Relaxed structures from a DFT study of an adlayer of NO on Al-terminated γ-TiAl(110)

They can include metastable forms and reference structures, such as a clean host or a free molecule. Learned potentials proposed many of the starting structures, and made any amorphous part.

A slab (Al48N6O6Ti36), relaxed in rev-vdW-DF2 with the first 48 atoms held:
96
Lattice="12.1905 0 0 -4.0635 11.2331 0 0 0 25" pbc="T T F"
Al 0 1.404 6
Al 4.064 1.404 6
Al 8.127 1.404 6
Al 0 4.212 6
Al 4.064 4.212 6
Al 8.127 4.212 6
Al 0 7.021 6
Al 4.064 7.021 6
Al 8.127 7.021 6
Al 0 9.829 6
Al 4.064 9.829 6
Al 8.127 9.829 6
Ti 2.032 0 7.404
Ti 6.095 0 7.404
Ti 10.159 0 7.404
Ti 2.032 2.808 7.404
Ti 6.095 2.808 7.404
Ti 10.159 2.808 7.404
Ti -2.032 5.617 7.404
Ti 2.032 5.617 7.404
Ti 6.095 5.617 7.404
Ti -2.032 8.425 7.404
Ti 2.032 8.425 7.404
Ti 6.095 8.425 7.404
Al 0 1.404 8.808
Al 4.064 1.404 8.808
Al 8.127 1.404 8.808
Al 0 4.212 8.808
Al 4.064 4.212 8.808
Al 8.127 4.212 8.808
Al 0 7.021 8.808
Al 4.064 7.021 8.808
Al 8.127 7.021 8.808
Al 0 9.829 8.808
Al 4.064 9.829 8.808
Al 8.127 9.829 8.808
Ti 2.032 0 10.212
Ti 6.095 0 10.212
Ti 10.159 0 10.212
Ti 2.032 2.808 10.212
Ti 6.095 2.808 10.212
Ti 10.159 2.808 10.212
Ti -2.032 5.617 10.212
Ti 2.032 5.617 10.212
Ti 6.095 5.617 10.212
Ti -2.032 8.425 10.212
Ti 2.032 8.425 10.212
Ti 6.095 8.425 10.212
Al 0.017 1.405 11.648
Al 4.08 1.404 11.649
Al 8.143 1.404 11.648
Al 0 4.212 11.59
Al 4.064 4.213 11.59
Al 8.127 4.213 11.589
Al -0.016 7.021 11.648
Al 4.047 7.02 11.649
Al 8.111 7.021 11.648
Al 0 9.829 11.588
Al 4.063 9.829 11.589
Al 8.127 9.829 11.588
Ti 2.023 0.006 13.09
Ti 6.089 0.007 13.096
Ti 10.154 0.006 13.093
Ti 2.031 2.803 13.098
Ti 6.092 2.804 13.092
Ti 10.154 2.803 13.095
Ti -2.028 5.621 13.093
Ti 2.035 5.622 13.096
Ti 6.1 5.622 13.094
Ti -2.026 8.418 13.095
Ti 2.038 8.419 13.093
Ti 6.1 8.419 13.094
Al -0.001 4.212 14.286
Al 4.065 4.214 14.287
Al 8.127 4.213 14.285
Al -0.001 9.83 14.283
Al 4.064 9.829 14.285
Al 8.128 9.829 14.285
Al 0.072 1.404 14.587
N 1.985 1.404 14.56
Al 4.136 1.414 14.587
N 6.049 1.403 14.56
Al 8.199 1.402 14.588
N 10.112 1.405 14.56
N -1.985 7.022 14.56
Al -0.072 7.016 14.587
N 2.079 7.022 14.56
Al 3.992 7.02 14.588
N 6.142 7.021 14.56
Al 8.055 7.021 14.587
O 2.825 1.376 15.788
O 6.889 1.413 15.789
O 10.952 1.4 15.789
O 1.238 7.032 15.789
O 5.302 7.022 15.79
O 9.365 7.016 15.789

A slab (Al48N8O8Ti36), relaxed in rev-vdW-DF2 with the first 48 atoms held:
100
Lattice="12.1905 0 0 -4.0635 11.2331 0 0 0 25" pbc="T T F"
Al 0 1.404 6
Al 4.064 1.404 6
Al 8.127 1.404 6
Al 0 4.212 6
Al 4.064 4.212 6
Al 8.127 4.212 6
Al 0 7.021 6
Al 4.064 7.021 6
Al 8.127 7.021 6
Al 0 9.829 6
Al 4.064 9.829 6
Al 8.127 9.829 6
Ti 2.032 0 7.404
Ti 6.095 0 7.404
Ti 10.159 0 7.404
Ti 2.032 2.808 7.404
Ti 6.095 2.808 7.404
Ti 10.159 2.808 7.404
Ti -2.032 5.617 7.404
Ti 2.032 5.617 7.404
Ti 6.095 5.617 7.404
Ti -2.032 8.425 7.404
Ti 2.032 8.425 7.404
Ti 6.095 8.425 7.404
Al 0 1.404 8.808
Al 4.064 1.404 8.808
Al 8.127 1.404 8.808
Al 0 4.212 8.808
Al 4.064 4.212 8.808
Al 8.127 4.212 8.808
Al 0 7.021 8.808
Al 4.064 7.021 8.808
Al 8.127 7.021 8.808
Al 0 9.829 8.808
Al 4.064 9.829 8.808
Al 8.127 9.829 8.808
Ti 2.032 0 10.212
Ti 6.095 0 10.212
Ti 10.159 0 10.212
Ti 2.032 2.808 10.212
Ti 6.095 2.808 10.212
Ti 10.159 2.808 10.212
Ti -2.032 5.617 10.212
Ti 2.032 5.617 10.212
Ti 6.095 5.617 10.212
Ti -2.032 8.425 10.212
Ti 2.032 8.425 10.212
Ti 6.095 8.425 10.212
Al -0.017 4.183 11.428
Al -0.053 7.01 11.371
Al 0.005 9.867 11.492
Al 0.019 1.349 11.568
Al 8.101 1.425 11.637
Al 4.091 1.502 11.599
Al 8.189 4.186 11.626
Al 8.225 7.056 11.617
Al 4.028 9.813 11.628
Al 3.986 7.017 11.721
Al 8.18 9.825 11.724
Al 3.998 4.274 11.861
Ti 1.632 8.317 12.942
Ti 2.322 0.005 13.009
Ti 1.704 5.629 12.967
Ti 6.346 5.644 13.047
Ti 6.078 11.227 13.032
Ti 5.919 0.061 13.052
Ti 1.82 2.866 13.13
Ti -1.825 5.795 13.051
Ti 6.093 8.482 13.109
Ti 6.235 2.868 13.15
Ti 10.439 2.872 13.152
Ti -1.699 8.424 13.232
N 0.059 6.959 13.31
O 0.216 4.088 13.437
O 4.647 9.847 13.486
N 7.371 9.894 13.54
N 2.959 4.346 13.649
N 9.821 1.438 14.141
N 1.957 9.657 14.263
N 2.235 1.486 14.419
N 10.077 4.345 14.449
Al 8.349 7.067 14.404
Al 4.177 1.489 14.498
Al 8.201 4.225 14.45
N 6.412 7.135 14.461
Al 8.014 1.503 14.701
Al 0.095 9.94 14.651
Al 4.472 4.193 14.754
Al -3.472 9.744 14.823
Al 3.623 9.804 15.124
Al -0.403 7.234 15.182
Al -0.445 4.275 15.318
Al 0.812 1.336 15.599
Al 4.951 6.986 15.59
O 7.739 0.171 15.742
O 0.087 2.802 16.008
O 4.522 5.396 15.989
O 0.042 5.791 15.98
O 4.185 8.431 15.982
O -3.574 10.962 16.041

A slab (Al48N8O8Ti36), relaxed in rev-vdW-DF2 with the first 48 atoms held:
100
Lattice="12.1905 0 0 -4.0635 11.2331 0 0 0 25" pbc="T T F"
Al 0 1.404 6
Al 4.064 1.404 6
Al 8.127 1.404 6
Al 0 4.212 6
Al 4.064 4.212 6
Al 8.127 4.212 6
Al 0 7.021 6
Al 4.064 7.021 6
Al 8.127 7.021 6
Al 0 9.829 6
Al 4.064 9.829 6
Al 8.127 9.829 6
Ti 2.032 0 7.404
Ti 6.095 0 7.404
Ti 10.159 0 7.404
Ti 2.032 2.808 7.404
Ti 6.095 2.808 7.404
Ti 10.159 2.808 7.404
Ti -2.032 5.617 7.404
Ti 2.032 5.617 7.404
Ti 6.095 5.617 7.404
Ti -2.032 8.425 7.404
Ti 2.032 8.425 7.404
Ti 6.095 8.425 7.404
Al 0 1.404 8.808
Al 4.064 1.404 8.808
Al 8.127 1.404 8.808
Al 0 4.212 8.808
Al 4.064 4.212 8.808
Al 8.127 4.212 8.808
Al 0 7.021 8.808
Al 4.064 7.021 8.808
Al 8.127 7.021 8.808
Al 0 9.829 8.808
Al 4.064 9.829 8.808
Al 8.127 9.829 8.808
Ti 2.032 0 10.212
Ti 6.095 0 10.212
Ti 10.159 0 10.212
Ti 2.032 2.808 10.212
Ti 6.095 2.808 10.212
Ti 10.159 2.808 10.212
Ti -2.032 5.617 10.212
Ti 2.032 5.617 10.212
Ti 6.095 5.617 10.212
Ti -2.032 8.425 10.212
Ti 2.032 8.425 10.212
Ti 6.095 8.425 10.212
Al 8.146 1.417 11.442
Al 4.071 6.933 11.436
Al 4.067 9.84 11.41
Al -0.003 1.412 11.637
Al 4.083 4.133 11.599
Al 8.073 4.267 11.561
Al 8.026 7.092 11.646
Al 8.103 9.845 11.631
Al 0.075 7.039 11.67
Al 0.028 9.806 11.656
Al 4.189 1.349 11.768
Al -0.04 4.246 11.813
Ti 2.095 2.78 12.883
Ti 6.433 2.666 13.043
Ti 9.97 2.836 13.033
Ti 9.908 5.655 12.959
Ti -2.05 8.369 13.048
Ti -2.016 11.21 13.024
Ti 2.498 8.408 13.082
Ti 2.365 11.147 13.142
Ti 5.801 5.629 13.168
Ti 2.299 5.685 13.247
Ti 5.558 8.434 13.209
Ti 5.582 11.231 13.206
N 8.022 1.457 13.448
N 3.955 6.925 13.422
N 4.058 9.823 13.429
N -1.119 4.351 13.687
O 6.599 9.835 14.133
N 10.57 1.44 14.291
Al -0.213 7.007 14.343
Al 0.258 1.377 14.418
N 6.255 4.088 14.375
N 1.503 9.617 14.352
Al 8.38 9.853 14.424
N 6.298 7.066 14.491
Al 8.176 7.114 14.475
Al -0.365 9.761 14.486
Al 3.649 1.237 14.628
Al 0.479 4.069 14.589
Al 8.096 4.436 14.732
O 1.042 5.793 14.827
O 2.185 10.647 15.157
Al 8.973 1.619 15.331
Al 4.735 3.906 15.417
Al 4.584 6.951 15.361
Al 3.863 9.998 15.488
O 4.199 2.346 15.822
O 8.726 3.245 15.804
O 4.162 5.401 15.978
O 4.012 8.401 16.047
O 8.709 0.138 16.119

A slab (Al48N8O8Ti36), relaxed in rev-vdW-DF2 with the first 48 atoms held:
100
Lattice="12.1905 0 0 -4.0635 11.2331 0 0 0 25" pbc="T T F"
Al 0 1.404 6
Al 4.064 1.404 6
Al 8.127 1.404 6
Al 0 4.212 6
Al 4.064 4.212 6
Al 8.127 4.212 6
Al 0 7.021 6
Al 4.064 7.021 6
Al 8.127 7.021 6
Al 0 9.829 6
Al 4.064 9.829 6
Al 8.127 9.829 6
Ti 2.032 0 7.404
Ti 6.095 0 7.404
Ti 10.159 0 7.404
Ti 2.032 2.808 7.404
Ti 6.095 2.808 7.404
Ti 10.159 2.808 7.404
Ti -2.032 5.617 7.404
Ti 2.032 5.617 7.404
Ti 6.095 5.617 7.404
Ti -2.032 8.425 7.404
Ti 2.032 8.425 7.404
Ti 6.095 8.425 7.404
Al 0 1.404 8.808
Al 4.064 1.404 8.808
Al 8.127 1.404 8.808
Al 0 4.212 8.808
Al 4.064 4.212 8.808
Al 8.127 4.212 8.808
Al 0 7.021 8.808
Al 4.064 7.021 8.808
Al 8.127 7.021 8.808
Al 0 9.829 8.808
Al 4.064 9.829 8.808
Al 8.127 9.829 8.808
Ti 2.032 0 10.212
Ti 6.095 0 10.212
Ti 10.159 0 10.212
Ti 2.032 2.808 10.212
Ti 6.095 2.808 10.212
Ti 10.159 2.808 10.212
Ti -2.032 5.617 10.212
Ti 2.032 5.617 10.212
Ti 6.095 5.617 10.212
Ti -2.032 8.425 10.212
Ti 2.032 8.425 10.212
Ti 6.095 8.425 10.212
Al -0.027 1.401 11.567
Al 4.109 1.415 11.627
Al 8.104 1.437 11.622
Al -0.015 4.214 11.644
Al 8.154 4.188 11.632
Al 4.036 7.018 11.567
Al 8.172 7.032 11.626
Al -0.023 7.054 11.621
Al 0.026 9.805 11.632
Al 4.049 9.83 11.644
Al 4.066 4.22 11.739
Al 8.13 9.837 11.737
Ti 10.126 0.022 12.939
Ti 1.997 5.639 12.939
Ti 2.023 2.812 12.976
Ti 6.243 5.583 13.004
Ti 6.089 8.428 12.976
Ti -1.886 11.201 13.005
Ti 6.17 0.022 13.164
Ti 6.171 2.784 13.184
Ti 10.222 2.864 13.158
Ti -1.958 5.64 13.164
Ti -1.957 8.401 13.183
Ti 2.093 8.483 13.156
N 3.102 4.275 13.6
N 7.168 9.892 13.599
N 2.092 1.434 14.32
N 6.158 7.05 14.319
N 9.929 1.295 14.419
N 1.803 6.915 14.417
Al 4.043 1.435 14.464
Al 7.957 4.198 14.5
N 9.849 4.266 14.541
Al 8.109 7.051 14.464
Al -0.172 9.814 14.501
N 1.719 9.883 14.542
Al 8.031 1.415 14.655
Al -0.095 7.033 14.657
O 11.104 1.978 14.82
O 2.978 7.598 14.819
Al 4.475 4.198 14.908
Al 8.539 9.814 14.91
Al 0.608 1.542 15.518
Al -0.42 4.37 15.49
Al 4.673 7.16 15.516
Al 3.64 9.983 15.486
O 0.738 3.219 16.03
O 10.068 4.303 16.018
O 4.465 5.514 16.017
O 4.804 8.838 16.025
O 1.939 9.917 16.02
O -3.663 11.129 16.02

A slab (Al48N8O8Ti36), relaxed in rev-vdW-DF2 with the first 48 atoms held:
100
Lattice="12.1905 0 0 -4.0635 11.2331 0 0 0 25" pbc="T T F"
Al 0 1.404 6
Al 4.064 1.404 6
Al 8.127 1.404 6
Al 0 4.212 6
Al 4.064 4.212 6
Al 8.127 4.212 6
Al 0 7.021 6
Al 4.064 7.021 6
Al 8.127 7.021 6
Al 0 9.829 6
Al 4.064 9.829 6
Al 8.127 9.829 6
Ti 2.032 0 7.404
Ti 6.095 0 7.404
Ti 10.159 0 7.404
Ti 2.032 2.808 7.404
Ti 6.095 2.808 7.404
Ti 10.159 2.808 7.404
Ti -2.032 5.617 7.404
Ti 2.032 5.617 7.404
Ti 6.095 5.617 7.404
Ti -2.032 8.425 7.404
Ti 2.032 8.425 7.404
Ti 6.095 8.425 7.404
Al 0 1.404 8.808
Al 4.064 1.404 8.808
Al 8.127 1.404 8.808
Al 0 4.212 8.808
Al 4.064 4.212 8.808
Al 8.127 4.212 8.808
Al 0 7.021 8.808
Al 4.064 7.021 8.808
Al 8.127 7.021 8.808
Al 0 9.829 8.808
Al 4.064 9.829 8.808
Al 8.127 9.829 8.808
Ti 2.032 0 10.212
Ti 6.095 0 10.212
Ti 10.159 0 10.212
Ti 2.032 2.808 10.212
Ti 6.095 2.808 10.212
Ti 10.159 2.808 10.212
Ti -2.032 5.617 10.212
Ti 2.032 5.617 10.212
Ti 6.095 5.617 10.212
Ti -2.032 8.425 10.212
Ti 2.032 8.425 10.212
Ti 6.095 8.425 10.212
Al 4.035 1.418 11.367
Al 4.036 4.303 11.393
Al 4.022 7.096 11.55
Al 8.1 6.995 11.641
Al -0.014 9.682 11.554
Al 4.051 9.899 11.618
Al 8.14 9.856 11.624
Al 0.145 1.404 11.677
Al 0.098 4.198 11.708
Al 8.063 4.193 11.781
Al 7.968 1.403 11.859
Al 0.107 6.976 11.878
Ti 2.288 0.001 12.866
Ti 5.687 0.138 13
Ti 10.248 2.741 13.006
Ti 5.661 2.864 12.984
Ti 5.993 8.459 12.957
Ti 10.219 0.067 13.074
Ti 2.53 2.869 13.143
Ti 5.789 5.671 13.056
Ti -2.193 8.435 13.128
Ti 2.208 8.479 13.197
N 4.159 4.265 13.324
Ti 10.053 5.549 13.264
N 4.093 1.389 13.356
Ti 2.555 5.636 13.453
N 7.009 1.445 13.601
N 8.949 3.951 13.65
N 1.153 6.978 13.659
Al 0.122 3.922 14.336
Al 7.984 7.068 14.337
N 10.947 1.756 14.396
Al 8.094 9.781 14.394
N 1.378 9.916 14.35
N 6.168 9.905 14.381
Al 7.484 4.489 14.599
Al -0.406 7.083 14.687
Al -0.519 9.853 14.849
O -0.775 5.34 14.932
Al 1.206 1.082 14.994
O 1.39 2.868 15.007
O 2.553 9.294 14.987
Al 4.617 7.006 15.177
Al 4.316 4.215 15.255
O 3.306 5.749 15.35
Al 7.229 0.829 15.38
O 11.572 1.089 15.402
Al 4.224 1.586 15.413
Al 4.54 9.873 15.421
O 2.884 0.313 15.572
O 5.706 1.079 16.144
O 4.651 8.349 16.239

A slab (Al48N8O8Ti36), relaxed in rev-vdW-DF2 with the first 48 atoms held:
100
Lattice="12.1905 0 0 -4.0635 11.2331 0 0 0 25" pbc="T T F"
Al 0 1.404 6
Al 4.064 1.404 6
Al 8.127 1.404 6
Al 0 4.212 6
Al 4.064 4.212 6
Al 8.127 4.212 6
Al 0 7.021 6
Al 4.064 7.021 6
Al 8.127 7.021 6
Al 0 9.829 6
Al 4.064 9.829 6
Al 8.127 9.829 6
Ti 2.032 0 7.404
Ti 6.095 0 7.404
Ti 10.159 0 7.404
Ti 2.032 2.808 7.404
Ti 6.095 2.808 7.404
Ti 10.159 2.808 7.404
Ti -2.032 5.617 7.404
Ti 2.032 5.617 7.404
Ti 6.095 5.617 7.404
Ti -2.032 8.425 7.404
Ti 2.032 8.425 7.404
Ti 6.095 8.425 7.404
Al 0 1.404 8.808
Al 4.064 1.404 8.808
Al 8.127 1.404 8.808
Al 0 4.212 8.808
Al 4.064 4.212 8.808
Al 8.127 4.212 8.808
Al 0 7.021 8.808
Al 4.064 7.021 8.808
Al 8.127 7.021 8.808
Al 0 9.829 8.808
Al 4.064 9.829 8.808
Al 8.127 9.829 8.808
Ti 2.032 0 10.212
Ti 6.095 0 10.212
Ti 10.159 0 10.212
Ti 2.032 2.808 10.212
Ti 6.095 2.808 10.212
Ti 10.159 2.808 10.212
Ti -2.032 5.617 10.212
Ti 2.032 5.617 10.212
Ti 6.095 5.617 10.212
Ti -2.032 8.425 10.212
Ti 2.032 8.425 10.212
Ti 6.095 8.425 10.212
Al -0.002 1.324 11.419
Al -0.02 4.3 11.512
Al 4.104 1.449 11.603
Al 8.168 4.243 11.643
Al 4.071 6.959 11.631
Al -0.018 7.097 11.613
Al 4.075 9.832 11.58
Al 8.137 9.764 11.609
Al -0.039 9.859 11.616
Al 8.153 1.431 11.673
Al 8.175 7.086 11.661
Al 4 4.211 11.801
Ti 6.086 0.048 12.955
Ti 1.897 0.076 13.043
Ti 1.721 2.755 13.004
Ti 2.123 8.387 13.039
Ti 10.598 2.686 13.101
Ti 1.853 5.565 13.076
Ti 6.322 5.721 13.104
Ti -1.933 5.794 13.074
Ti 5.881 8.507 13.126
Ti 6.227 2.888 13.161
Ti -1.927 8.585 13.277
N 0.142 1.424 13.373
N 7.329 1.359 13.487
N 2.999 4.14 13.588
Ti 7.008 11.193 13.722
O 9.847 1.301 14.186
N 10.191 4.196 14.233
N 2.022 9.836 14.286
N 2.462 1.489 14.389
Al 8.129 7.27 14.423
Al 4.237 1.326 14.466
N 2.202 6.909 14.468
N 6.589 9.357 14.546
Al 0.109 9.863 14.491
Al 4.501 4.404 14.649
Al 4.158 7.005 14.559
Al 8.307 4.375 14.701
Al -0.125 7.122 14.676
Al -0.192 4.382 14.821
O 5.112 2.773 14.947
Al 3.811 9.693 14.896
Al 8.288 1.382 15.128
O 7.237 10.15 15.426
Al -3.015 9.891 15.452
Al 1.085 1.577 15.593
O 1.406 7.257 15.648
O 8.025 2.993 15.697
O 0.422 3.14 15.855
O 4.169 11.054 15.864
O 1.118 0.091 16.45

A slab (Al48N8O8Ti36), relaxed in rev-vdW-DF2 with the first 48 atoms held:
100
Lattice="12.1905 0 0 -4.0635 11.2331 0 0 0 25" pbc="T T F"
Al 0 1.404 6
Al 4.064 1.404 6
Al 8.127 1.404 6
Al 0 4.212 6
Al 4.064 4.212 6
Al 8.127 4.212 6
Al 0 7.021 6
Al 4.064 7.021 6
Al 8.127 7.021 6
Al 0 9.829 6
Al 4.064 9.829 6
Al 8.127 9.829 6
Ti 2.032 0 7.404
Ti 6.095 0 7.404
Ti 10.159 0 7.404
Ti 2.032 2.808 7.404
Ti 6.095 2.808 7.404
Ti 10.159 2.808 7.404
Ti -2.032 5.617 7.404
Ti 2.032 5.617 7.404
Ti 6.095 5.617 7.404
Ti -2.032 8.425 7.404
Ti 2.032 8.425 7.404
Ti 6.095 8.425 7.404
Al 0 1.404 8.808
Al 4.064 1.404 8.808
Al 8.127 1.404 8.808
Al 0 4.212 8.808
Al 4.064 4.212 8.808
Al 8.127 4.212 8.808
Al 0 7.021 8.808
Al 4.064 7.021 8.808
Al 8.127 7.021 8.808
Al 0 9.829 8.808
Al 4.064 9.829 8.808
Al 8.127 9.829 8.808
Ti 2.032 0 10.212
Ti 6.095 0 10.212
Ti 10.159 0 10.212
Ti 2.032 2.808 10.212
Ti 6.095 2.808 10.212
Ti 10.159 2.808 10.212
Ti -2.032 5.617 10.212
Ti 2.032 5.617 10.212
Ti 6.095 5.617 10.212
Ti -2.032 8.425 10.212
Ti 2.032 8.425 10.212
Ti 6.095 8.425 10.212
Al -0.028 1.327 11.559
Al 4.04 1.483 11.602
Al 8.1 4.135 11.558
Al -0.024 4.292 11.604
Al 4.036 6.943 11.559
Al 8.104 7.099 11.601
Al -0.027 9.751 11.558
Al 4.039 9.909 11.603
Al 8.123 1.38 11.71
Al 4.061 4.188 11.711
Al -0.004 6.997 11.711
Al 8.124 9.805 11.71
Ti 10.321 2.752 12.957
Ti 6.26 5.559 12.959
Ti 2.196 8.367 12.958
Ti -1.867 11.174 12.959
Ti 1.644 2.783 13.111
Ti 9.768 5.591 13.112
Ti 5.706 8.4 13.11
Ti 1.642 11.208 13.113
Ti 10.171 0.005 13.254
Ti 6.11 2.811 13.254
Ti 2.045 5.621 13.254
Ti -2.018 8.427 13.254
N 8.97 1.5 13.509
N 4.908 4.307 13.508
N 0.844 7.116 13.51
N -3.22 9.923 13.507
N 1.942 1.298 14.38
N 10.07 4.108 14.383
N 6.006 6.917 14.381
N 1.941 9.723 14.382
Al 3.904 1.416 14.646
Al -0.158 4.225 14.643
Al 7.968 7.032 14.647
Al 3.905 9.842 14.644
Al 7.665 1.18 14.784
Al 3.599 3.989 14.777
Al -0.463 6.796 14.782
Al 7.661 9.604 14.776
O 11.186 0.077 15.036
Al 0.043 1.506 14.982
O 7.119 2.884 15.038
Al 8.167 4.313 14.976
O 3.06 5.694 15.036
Al 4.107 7.124 14.982
O -1.01 8.499 15.037
Al 0.038 9.929 14.976
O 1.576 1.063 15.827
O 9.696 3.873 15.826
O 5.639 6.683 15.827
O 1.567 9.486 15.824

A slab (Al48N8O8Ti36), relaxed in rev-vdW-DF2 with the first 48 atoms held:
100
Lattice="12.1905 0 0 -4.0635 11.2331 0 0 0 25" pbc="T T F"
Al 0 1.404 6
Al 4.064 1.404 6
Al 8.127 1.404 6
Al 0 4.212 6
Al 4.064 4.212 6
Al 8.127 4.212 6
Al 0 7.021 6
Al 4.064 7.021 6
Al 8.127 7.021 6
Al 0 9.829 6
Al 4.064 9.829 6
Al 8.127 9.829 6
Ti 2.032 0 7.404
Ti 6.095 0 7.404
Ti 10.159 0 7.404
Ti 2.032 2.808 7.404
Ti 6.095 2.808 7.404
Ti 10.159 2.808 7.404
Ti -2.032 5.617 7.404
Ti 2.032 5.617 7.404
Ti 6.095 5.617 7.404
Ti -2.032 8.425 7.404
Ti 2.032 8.425 7.404
Ti 6.095 8.425 7.404
Al 0 1.404 8.808
Al 4.064 1.404 8.808
Al 8.127 1.404 8.808
Al 0 4.212 8.808
Al 4.064 4.212 8.808
Al 8.127 4.212 8.808
Al 0 7.021 8.808
Al 4.064 7.021 8.808
Al 8.127 7.021 8.808
Al 0 9.829 8.808
Al 4.064 9.829 8.808
Al 8.127 9.829 8.808
Ti 2.032 0 10.212
Ti 6.095 0 10.212
Ti 10.159 0 10.212
Ti 2.032 2.808 10.212
Ti 6.095 2.808 10.212
Ti 10.159 2.808 10.212
Ti -2.032 5.617 10.212
Ti 2.032 5.617 10.212
Ti 6.095 5.617 10.212
Ti -2.032 8.425 10.212
Ti 2.032 8.425 10.212
Ti 6.095 8.425 10.212
Al 8.082 1.401 11.465
Al 8.171 4.33 11.538
Al 4.045 9.782 11.546
Al -0.039 1.394 11.634
Al 4.006 4.149 11.604
Al 0 4.208 11.613
Al 0.014 7.009 11.599
Al 4.001 6.953 11.55
Al 0.047 9.881 11.631
Al 4.107 1.381 11.744
Al 8.13 7.008 11.736
Al 8.153 9.855 11.744
Ti 9.924 2.768 12.872
Ti 2.008 5.541 12.998
Ti 5.929 5.493 13.046
Ti 5.9 8.172 13.025
Ti 2.043 8.452 12.989
Ti -1.975 8.636 13.043
Ti 5.832 11.231 13.011
Ti 6.356 0.079 13.103
Ti 2.026 2.683 13.151
Ti 6.88 3.04 13.465
Ti 10.016 5.617 13.529
N -3.308 9.906 13.674
N -1.567 7.211 14.179
N 6.002 9.7 14.192
Al 3.898 6.93 14.309
N 10.669 3.791 14.374
Al 0.315 4.11 14.448
Al 0.271 6.971 14.447
Ti 1.348 0.317 14.539
Al 4.131 9.675 14.508
Al 0.123 9.852 14.481
N 1.997 9.955 14.495
Al 3.986 1.473 14.579
N 6.54 1.502 14.59
N 0.736 2.226 14.608
O 5.49 4.06 14.556
Al 3.632 4.263 14.563
Al 8.419 1.215 14.827
N 6.815 4.632 14.809
Al 7.515 6.545 15.033
Al 11.097 1.679 15.104
Al 7.598 9.616 15.114
O -0.919 11.163 15.202
Al 8.969 3.748 15.258
O 8.963 5.518 15.316
O 5.498 1.4 15.547
O 11.88 0.097 15.699
O 2.829 9.759 15.73
O 7.66 8.06 15.854
O 9.43 2.151 16.081

A slab (Al48N10O10Ti36), relaxed in rev-vdW-DF2 with the first 48 atoms held:
104
Lattice="12.1905 0 0 -4.0635 11.2331 0 0 0 25" pbc="T T F"
Al 0 1.404 6
Al 4.064 1.404 6
Al 8.127 1.404 6
Al 0 4.212 6
Al 4.064 4.212 6
Al 8.127 4.212 6
Al 0 7.021 6
Al 4.064 7.021 6
Al 8.127 7.021 6
Al 0 9.829 6
Al 4.064 9.829 6
Al 8.127 9.829 6
Ti 2.032 0 7.404
Ti 6.095 0 7.404
Ti 10.159 0 7.404
Ti 2.032 2.808 7.404
Ti 6.095 2.808 7.404
Ti 10.159 2.808 7.404
Ti -2.032 5.617 7.404
Ti 2.032 5.617 7.404
Ti 6.095 5.617 7.404
Ti -2.032 8.425 7.404
Ti 2.032 8.425 7.404
Ti 6.095 8.425 7.404
Al 0 1.404 8.808
Al 4.064 1.404 8.808
Al 8.127 1.404 8.808
Al 0 4.212 8.808
Al 4.064 4.212 8.808
Al 8.127 4.212 8.808
Al 0 7.021 8.808
Al 4.064 7.021 8.808
Al 8.127 7.021 8.808
Al 0 9.829 8.808
Al 4.064 9.829 8.808
Al 8.127 9.829 8.808
Ti 2.032 0 10.212
Ti 6.095 0 10.212
Ti 10.159 0 10.212
Ti 2.032 2.808 10.212
Ti 6.095 2.808 10.212
Ti 10.159 2.808 10.212
Ti -2.032 5.617 10.212
Ti 2.032 5.617 10.212
Ti 6.095 5.617 10.212
Ti -2.032 8.425 10.212
Ti 2.032 8.425 10.212
Ti 6.095 8.425 10.212
Al -0.03 9.745 11.463
Al 8.166 9.828 11.475
Al 8.118 1.325 11.623
Al 0.004 1.481 11.633
Al 4.018 1.504 11.567
Al 0.06 4.212 11.648
Al 8.124 4.199 11.644
Al 0.005 7.04 11.564
Al 8.146 6.953 11.594
Al 4.064 4.287 11.7
Al 4.042 7.059 11.791
Al 4.045 9.802 11.928
Ti -1.959 11.103 12.812
Ti -2.035 8.483 12.907
Ti 6.228 11.174 12.868
Ti 6.01 2.84 12.984
Ti -1.923 5.671 13.046
Ti 1.895 5.77 13.008
Ti 10.043 2.671 13.059
Ti 1.475 11.148 13.082
Ti 6.335 5.636 13.246
Ti 6.639 8.513 13.3
N 2.921 7.365 13.446
N 8.585 9.806 13.376
N 11.416 1.421 13.469
N -0.337 9.934 13.508
Ti 2.255 2.674 13.671
N 5.128 9.707 13.652
Ti 1.302 8.444 13.783
N 6.295 1.248 14.205
N 10.269 4.225 14.386
N 2.505 4.514 14.404
N 2.015 0.876 14.476
N -2.131 7.098 14.515
Al 8.122 1.307 14.593
Al 8.372 3.969 14.632
Al -0.053 4.304 14.57
Al 4.406 4.363 14.652
Al 8.245 6.912 14.74
Al 4.351 7.126 14.671
Al 0.231 1.252 15.039
O 1.45 5.345 15.011
O 7.485 5.402 15.136
O 0.677 2.909 15.272
O 7.452 8.361 15.307
Al 8.514 9.774 15.308
Al -0.886 10.896 15.269
Al 4.975 1.869 15.398
Al 4.627 9.827 15.437
Al -1.028 8.07 15.527
O 0.672 8.149 15.493
O 8.464 0.211 15.89
O -1.924 9.552 15.936
O 4.279 8.259 15.989
O 7.806 11.171 15.992
O 4.36 0.472 16.189
